Relaxed surfaces of TcMn4Os3 (P-6m2)

Miller indices refer to the conventional cell with roughly a = 5.4 Å, c = 4.2 Å. A slab's termination, or an adsorbate's site, needn't be the most stable one. Unless it was free, the lattice is the bulk crystal's, which may come from another functional.

A (0001) slab (24 Mn, 18 Os and 6 Tc atoms), relaxed in r2SCAN with the first 16 atoms held:
48
Lattice="5.4863 0 0 -0.0174 9.3343 0 0 0 25.1213" pbc="T T F"
Mn 2.699 1.526 11.493
Mn 5.445 1.519 11.493
Mn 1.426 3.857 11.493
Mn 4.143 3.876 11.493
Mn 2.693 6.186 11.493
Mn 5.433 6.193 11.493
Mn 1.391 8.543 11.493
Mn 4.16 8.524 11.493
Os 1.361 0.812 13.629
Os 4.097 0.804 13.629
Os 2.747 3.129 13.629
Tc 5.479 3.146 13.629
Os 1.345 5.471 13.629
Os 4.096 5.479 13.629
Os -0.005 7.796 13.629
Tc 2.727 7.813 13.629
Mn 2.686 1.52 7.231
Mn 5.427 1.523 7.187
Mn 1.464 3.855 7.182
Mn 4.193 3.861 7.182
Mn 2.675 6.19 7.187
Mn 5.42 6.187 7.231
Mn 1.442 8.528 7.182
Mn 4.198 8.522 7.182
Os 1.35 0.783 9.379
Os 4.1 0.781 9.375
Tc 0.011 3.127 9.376
Os 2.757 3.115 9.381
Os 1.348 5.448 9.375
Os 4.085 5.45 9.379
Os 0.006 7.782 9.381
Tc 2.746 7.794 9.376
Mn 2.691 1.543 15.793
Mn 5.443 1.542 15.793
Mn 1.422 3.875 15.797
Mn 4.159 3.882 15.798
Mn 2.691 6.209 15.793
Mn 5.425 6.21 15.793
Mn 1.407 8.55 15.798
Mn 4.157 8.542 15.797
Os 1.337 0.785 17.804
Os 4.083 0.777 17.806
Os 2.765 3.114 17.808
Os 1.331 5.444 17.806
Os 4.071 5.452 17.804
Os 0.013 7.781 17.808
Tc 0.017 3.115 17.87
Tc 2.752 7.782 17.87

A (10-10) slab (24 Mn, 18 Os and 6 Tc atoms), relaxed in r2SCAN with the first 16 atoms held:
48
Lattice="6.8931 0 0 1.5966 6.7056 0 0 0 27.1277" pbc="T T F"
Os 1.967 1.554 11.954
Tc 4.078 3.221 11.962
Os 6.212 4.907 11.954
Tc 8.323 6.574 11.962
Mn 4.353 0.716 12.839
Mn 6.517 2.425 12.755
Mn 1.704 4.068 12.839
Mn 3.869 5.778 12.755
Os 0.871 0.688 14.323
Os 2.997 2.367 14.347
Os 5.115 4.04 14.323
Os 7.241 5.72 14.347
Mn 5.425 1.563 15.116
Mn 2.777 4.916 15.116
Mn 7.506 3.207 15.174
Mn 4.858 6.56 15.174
Tc 1.99 1.572 7.343
Tc 6.235 4.925 7.343
Os 4.13 3.262 7.397
Os 8.374 6.615 7.397
Mn 4.385 0.742 7.826
Mn 1.737 4.094 7.826
Mn 6.495 2.408 7.951
Mn 3.847 5.761 7.951
Os 3.057 2.415 9.542
Os 7.302 5.768 9.542
Os 0.972 0.768 9.576
Os 5.217 4.121 9.576
Mn 5.461 1.591 10.382
Mn 7.631 3.305 10.366
Mn 2.812 4.944 10.382
Mn 4.982 6.658 10.366
Tc 1.898 1.499 16.736
Os 4.037 3.188 16.711
Tc 6.142 4.852 16.736
Os 8.281 6.541 16.711
Mn 4.339 0.705 17.451
Mn 6.424 2.352 17.539
Mn 1.69 4.057 17.451
Mn 3.776 5.705 17.539
Os 2.954 2.333 19.014
Os 7.199 5.686 19.014
Os 0.822 0.65 19.069
Os 5.067 4.002 19.069
Mn 7.482 3.188 19.799
Mn 4.834 6.54 19.799
Mn 5.321 1.48 19.911
Mn 2.673 4.833 19.911

A (10-11) slab (32 Mn, 24 Os and 8 Tc atoms, net moment 1.2 μB), relaxed in r2SCAN with the first 24 atoms held:
64
Lattice="5.4863 0 0 -0.0174 12.655 0 0 0 27.0507" pbc="T T F"
Mn 1.443 0.287 11.949
Mn 4.16 0.301 11.936
Mn 1.409 6.629 11.936
Mn 4.177 6.615 11.949
Os 1.363 2.92 12.435
Os 4.113 2.926 12.429
Os 4.097 9.248 12.435
Os 1.361 9.254 12.429
Mn 2.711 4.89 13.528
Mn 5.451 4.896 13.523
Mn 2.699 11.223 13.523
Mn 5.445 11.218 13.528
Tc 0.01 1.206 14.005
Os 2.765 1.193 14.016
Os 0.013 7.521 14.016
Tc 2.744 7.533 14.005
Mn 1.443 3.172 15.101
Mn 4.16 3.186 15.088
Mn 1.409 9.514 15.088
Mn 4.177 9.5 15.101
Os 1.363 5.805 15.586
Os 4.113 5.811 15.581
Os 1.361 12.139 15.581
Os 4.097 12.133 15.586
Mn 2.647 11.596 7.229
Mn 5.395 11.854 7.177
Tc 2.69 1.6 7.768
Os 0.1 1.746 7.864
Tc 0.087 8.009 7.862
Os 2.836 8.103 7.903
Mn 4.092 3.764 8.643
Mn 1.358 3.848 8.662
Mn 1.406 10.017 8.812
Mn 4.201 10.04 8.782
Os 4.09 0.054 9.273
Os 1.435 6.44 9.337
Os 4.141 6.421 9.333
Os 1.293 12.632 9.283
Mn 2.667 2.004 10.319
Mn 5.415 2.05 10.365
Mn 5.45 8.321 10.378
Mn 2.711 8.355 10.376
Os 0.025 4.614 10.825
Tc 2.757 4.615 10.848
Tc 0.001 10.952 10.885
Os 2.764 10.974 10.887
Mn 2.707 1.427 16.657
Mn 5.454 1.423 16.653
Mn 2.716 7.749 16.69
Mn 5.459 7.753 16.69
Tc 0.027 4.066 17.183
Os 2.774 4.052 17.174
Os 0.005 10.394 17.197
Tc 2.748 10.404 17.181
Mn 1.437 6.107 18.332
Mn 4.163 6.108 18.327
Mn 1.402 12.401 18.33
Mn 4.171 12.407 18.341
Os 1.36 2.367 18.62
Os 4.131 2.371 18.622
Os 1.385 8.716 18.566
Os 4.095 8.707 18.56
Mn 2.661 4.225 19.846
Mn 5.41 4.226 19.885

A (20-21) slab (48 Mn, 36 Os and 12 Tc atoms), relaxed in r2SCAN with the first 32 atoms held:
96
Lattice="10.1547 0 0 2.9547 10.4071 0 0 0 25.1548" pbc="T T F"
Mn 0.459 1.338 11.44
Mn 5.523 1.345 11.412
Mn 1.144 3.899 11.366
Mn 6.22 3.904 11.361
Mn 1.937 6.541 11.44
Mn 7 6.549 11.412
Mn 2.622 9.102 11.366
Mn 7.697 9.108 11.361
Os 2.971 0.667 11.724
Tc 8.042 0.678 11.707
Os 3.7 3.276 11.702
Os 8.773 3.266 11.7
Os 4.448 5.87 11.724
Tc 9.52 5.881 11.707
Os 5.177 8.48 11.702
Os 10.25 8.47 11.7
Mn 2.625 4.925 13.431
Mn 7.704 4.92 13.437
Mn 4.102 10.129 13.431
Mn 9.181 10.123 13.437
Mn 1.927 2.366 13.482
Mn 7.019 2.359 13.51
Mn 3.405 7.57 13.482
Mn 8.496 7.562 13.51
Tc 4.447 1.699 13.778
Os 9.53 1.688 13.794
Os 5.178 4.287 13.771
Os 10.259 4.297 13.773
Tc 5.924 6.902 13.778
Os 11.008 6.891 13.794
Os 6.655 9.49 13.771
Os 11.736 9.501 13.773
Mn 8.439 1.844 7.074
Mn 3.357 1.853 7.111
Mn 4.055 4.538 7.136
Mn 9.917 7.047 7.074
Mn 4.835 7.057 7.111
Mn 5.532 9.742 7.136
Mn 9.191 4.522 7.161
Mn 10.668 9.726 7.161
Tc 6.663 3.8 7.636
Tc 8.141 9.004 7.636
Os 0.794 1.24 7.657
Os 5.873 1.238 7.656
Os 1.578 3.805 7.655
Os 2.272 6.443 7.657
Os 7.35 6.441 7.656
Os 3.056 9.008 7.655
Mn 4.023 0.333 9.336
Mn 9.089 0.33 9.31
Mn 4.702 2.916 9.271
Mn 9.779 2.904 9.281
Mn 5.501 5.536 9.336
Mn 10.566 5.533 9.31
Mn 6.179 8.119 9.271
Mn 11.256 8.107 9.281
Os 2.164 2.25 9.634
Os 7.241 2.253 9.619
Os 8.002 4.841 9.633
Tc 2.936 4.856 9.612
Os 3.641 7.454 9.634
Os 8.718 7.457 9.619
Os 9.479 10.044 9.633
Tc 4.414 10.06 9.612
Mn 2.624 0.728 15.51
Mn 7.702 0.725 15.501
Mn 4.102 5.931 15.51
Mn 9.179 5.929 15.501
Mn 3.457 3.381 15.584
Mn 8.492 3.387 15.594
Mn 4.934 8.584 15.584
Mn 9.969 8.591 15.594
Os 0.104 0.078 15.858
Os 5.179 0.089 15.864
Tc 0.874 2.732 15.851
Os 5.976 2.705 15.87
Os 1.581 5.281 15.858
Os 6.656 5.292 15.864
Tc 2.351 7.936 15.851
Os 7.453 7.909 15.87
Mn 4.137 1.744 17.641
Mn 9.196 1.738 17.638
Mn 5.615 6.947 17.641
Mn 10.674 6.942 17.638
Mn 4.859 4.395 17.731
Mn 6.336 9.598 17.731
Os 1.609 1.106 17.759
Os 6.694 1.057 17.777
Os 2.379 3.683 17.794
Tc 7.406 3.726 17.841
Mn 9.981 4.373 17.771
Os 3.086 6.31 17.759
Os 8.171 6.26 17.777
Os 3.856 8.887 17.794
Tc 8.883 8.929 17.841
Mn 11.458 9.576 17.771
